Relaxed structures: monolayer PtTe2 on Sc(10-10)

The learned potential PET-MAD placed the sheet on the contact. DFT then relaxed the sheet and the contact's outer planes.

The sheet on a slab of the contact (Pt15Sc72Te30), relaxed in r2SCAN+rVV10:
117
Lattice="-3.9586 13.713 0 -13.8551 -3.4282 0 0 0 26.2454" pbc="T T F"
Sc -9.154 -0.428 7.014
Sc -3.051 -0.143 7.014
Sc -13.608 2.143 7.014
Sc -7.505 2.428 7.014
Sc -1.402 2.714 7.014
Sc -11.958 5 7.014
Sc -5.855 5.285 7.014
Sc -16.412 7.571 7.014
Sc -10.309 7.856 7.014
Sc -4.206 8.142 7.014
Sc -14.762 10.428 7.014
Sc -8.659 10.713 7.014
Sc -12.206 -0.571 8.096
Sc -6.103 -0.286 8.096
Sc 0 0 8.096
Sc -10.556 2.286 8.096
Sc -4.453 2.571 8.096
Sc -15.01 4.857 8.096
Sc -8.907 5.142 8.096
Sc -2.804 5.428 8.096
Sc -13.36 7.713 8.096
Sc -7.257 7.999 8.096
Sc -11.711 10.57 8.096
Sc -5.608 10.856 8.096
Sc -9.979 -1.857 9.755
Sc -14.432 0.714 9.755
Sc -8.33 1 9.755
Sc -2.227 1.286 9.755
Sc -12.783 3.571 9.755
Sc -6.68 3.857 9.755
Sc -11.134 6.428 9.755
Sc -5.031 6.714 9.755
Sc -15.587 8.999 9.755
Sc -9.484 9.285 9.755
Sc -3.381 9.57 9.755
Sc -7.835 12.142 9.755
Sc -13.03 -2 10.918
Sc -6.928 -1.714 10.918
Sc -11.381 0.857 10.918
Sc -5.278 1.143 10.918
Sc -9.732 3.714 10.918
Sc -3.629 4 10.918
Sc -14.185 6.285 10.918
Sc -8.082 6.571 10.918
Sc -1.979 6.856 10.918
Sc -12.536 9.142 10.918
Sc -6.433 9.428 10.918
Sc -4.783 12.284 10.918
Sc -1.545 2.796 12.413
Sc -9.173 -0.441 12.527
Sc -3.086 -0.083 12.454
Sc -13.674 2.141 12.456
Sc -7.567 2.437 12.51
Sc -5.914 5.319 12.538
Sc -16.41 7.593 12.529
Sc -4.244 8.191 12.509
Sc -14.817 10.459 12.731
Sc -11.815 4.704 12.87
Sc -10.085 7.728 12.867
Sc -8.332 10.739 12.868
Sc -12.535 -0.486 13.818
Sc -6.123 -0.243 13.772
Sc -0.246 0.244 13.817
Sc -15.056 4.853 13.771
Sc -4.574 2.642 13.925
Sc -2.925 5.497 13.925
Sc -13.38 7.661 13.919
Sc -11.674 10.614 13.916
Sc -10.502 1.731 14.729
Sc -5.1 11.09 14.732
Sc -8.662 4.773 14.809
Sc -6.813 7.976 14.809
Te -10.083 -1.333 15.078
Te -3.456 -0.828 15.133
Te -13.213 2.842 15.133
Te -16.095 8.835 15.077
Te -1.393 2.712 15.16
Te -11.198 6.224 15.191
Te -9.338 9.448 15.19
Te -7.703 1.941 15.261
Te -5.767 5.237 15.323
Te -3.881 8.563 15.259
Pt -1.238 0.252 16.33
Pt -13.036 0.38 16.322
Pt -11.009 3.821 16.399
Te -12.759 9.276 16.361
Pt -7.163 10.486 16.401
Pt -9.019 7.115 16.464
Te -6.639 -1.037 16.596
Te -14.625 5.705 16.592
Te -4.425 2.254 16.925
Te -2.513 5.569 16.923
Pt -14.922 10.524 17.042
Pt -8.831 0.231 17.189
Pt -16.818 6.97 17.187
Pt -6.689 3.536 17.271
Pt -4.755 6.887 17.271
Te -13.188 -1.901 17.689
Te -11.061 1.506 17.748
Te -8.961 4.822 17.819
Te -7.004 8.212 17.819
Te -5.183 11.689 17.751
Pt -12.902 7.108 17.97
Pt -10.954 10.483 17.973
Pt -5.027 0.164 18.376
Pt -14.858 3.708 18.373
Pt -3.012 3.649 18.635
Te -15.259 8.483 18.75
Te -9.364 -1.875 18.751
Te -10.668 8.068 18.926
Te -7.263 1.562 18.981
Te -3.333 8.375 18.978
Te -12.536 4.741 19.053
Te -5.321 4.98 19.114
Te -8.721 11.35 19.057
Te -3.141 1.301 19.845
Te -14.898 1.508 19.845

The sheet on a slab of the contact (Pt15Sc96Te30), relaxed in r2SCAN+rVV10:
141
Lattice="-3.9586 13.713 0 -13.8551 -3.4282 0 0 0 29.232" pbc="T T F"
Sc -9.979 -1.857 7.011
Sc -14.432 0.714 7.011
Sc -8.33 1 7.011
Sc -2.227 1.286 7.011
Sc -12.783 3.571 7.011
Sc -6.68 3.857 7.011
Sc -11.134 6.428 7.011
Sc -5.031 6.714 7.011
Sc -15.587 8.999 7.011
Sc -9.484 9.285 7.011
Sc -3.381 9.57 7.011
Sc -7.835 12.142 7.011
Sc -13.03 -2 8.057
Sc -6.928 -1.714 8.057
Sc -11.381 0.857 8.057
Sc -5.278 1.143 8.057
Sc -9.732 3.714 8.057
Sc -3.629 4 8.057
Sc -14.185 6.285 8.057
Sc -8.082 6.571 8.057
Sc -1.979 6.856 8.057
Sc -12.536 9.142 8.057
Sc -6.433 9.428 8.057
Sc -4.783 12.284 8.057
Sc -9.154 -0.428 9.754
Sc -3.051 -0.143 9.754
Sc -13.608 2.143 9.754
Sc -7.505 2.428 9.754
Sc -1.402 2.714 9.754
Sc -11.958 5 9.754
Sc -5.855 5.285 9.754
Sc -16.412 7.571 9.754
Sc -10.309 7.856 9.754
Sc -4.206 8.142 9.754
Sc -14.762 10.428 9.754
Sc -8.659 10.713 9.754
Sc -12.206 -0.571 10.833
Sc -6.103 -0.286 10.833
Sc 0 0 10.833
Sc -10.556 2.286 10.833
Sc -4.453 2.571 10.833
Sc -15.01 4.857 10.833
Sc -8.907 5.142 10.833
Sc -2.804 5.428 10.833
Sc -13.36 7.713 10.833
Sc -7.257 7.999 10.833
Sc -11.711 10.57 10.833
Sc -5.608 10.856 10.833
Sc -9.979 -1.857 12.682
Sc -14.432 0.714 12.682
Sc -8.33 1 12.682
Sc -2.227 1.286 12.682
Sc -12.783 3.571 12.682
Sc -6.68 3.857 12.682
Sc -11.134 6.428 12.682
Sc -5.031 6.714 12.682
Sc -15.587 8.999 12.682
Sc -9.484 9.285 12.682
Sc -3.381 9.57 12.682
Sc -7.835 12.142 12.682
Sc -13.03 -2 13.816
Sc -6.928 -1.714 13.816
Sc -11.381 0.857 13.816
Sc -5.278 1.143 13.816
Sc -9.732 3.714 13.816
Sc -3.629 4 13.816
Sc -14.185 6.285 13.816
Sc -8.082 6.571 13.816
Sc -1.979 6.856 13.816
Sc -12.536 9.142 13.816
Sc -6.433 9.428 13.816
Sc -4.783 12.284 13.816
Sc -5.957 5.356 15.299
Sc -4.318 8.194 15.299
Sc -3.063 -0.12 15.368
Sc -11.983 4.998 15.368
Sc -10.339 7.864 15.399
Sc -8.681 10.736 15.399
Sc -13.638 2.138 15.502
Sc -7.436 2.43 15.452
Sc -1.413 2.743 15.502
Sc -16.379 7.51 15.452
Sc -8.887 -0.473 15.731
Sc -14.59 10.219 15.731
Sc -0.015 0.022 16.689
Sc -10.582 2.287 16.689
Sc -4.443 2.683 16.757
Sc -15.101 4.791 16.757
Sc -8.99 5.185 16.78
Sc -3.234 5.676 16.792
Sc -5.686 10.907 16.78
Sc -12.235 -0.554 16.916
Sc -7.363 8.06 16.872
Sc -5.667 -0.227 17.503
Sc -13.194 7.306 17.503
Sc -11.37 10.373 17.557
Te -9.938 -1.881 17.99
Te -2.677 0.704 18.026
Te -14.865 0.964 17.972
Te -8.091 1.447 18.021
Te -12.504 4.251 18.026
Te -6.025 4.972 18.029
Te -4.02 8.446 18.029
Te -15.855 8.57 18.021
Te -10.347 7.574 18.175
Te -8.434 10.887 18.175
Pt -5.824 2.509 19.054
Pt -15.641 6.075 19.054
Pt -7.757 -0.921 19.222
Pt -13.637 9.463 19.222
Te -13.396 -2.199 19.4
Te -11.391 1.272 19.4
Pt -3.977 6.105 19.381
Te -9.13 4.599 19.731
Te -5.249 11.322 19.731
Pt -1.763 2.513 19.933
Pt -13.613 2.556 19.933
Te -7.037 7.872 19.912
Pt -11.381 5.899 20.119
Pt -9.325 9.193 20.147
Pt -7.501 12.62 20.119
Pt -11.275 -1.109 20.466
Te -5.757 0.275 20.548
Te -13.673 7.133 20.548
Te -4.016 3.728 20.586
Te -15.792 3.899 20.585
Te -11.601 10.507 20.601
Pt -9.778 2.484 21.179
Pt -3.742 12.941 21.18
Pt -7.757 5.942 21.553
Pt -5.726 9.461 21.553
Te -2.129 0.492 21.719
Te -14.609 0.816 21.692
Te -12.047 3.883 21.718
Te -9.261 -0.029 21.763
Te -15.163 10.32 21.763
Te -9.989 7.343 21.957
Te -8.055 10.693 21.957
Te -7.986 3.609 22.744
Te -3.82 10.826 22.741
Te -6.101 7.332 23.099
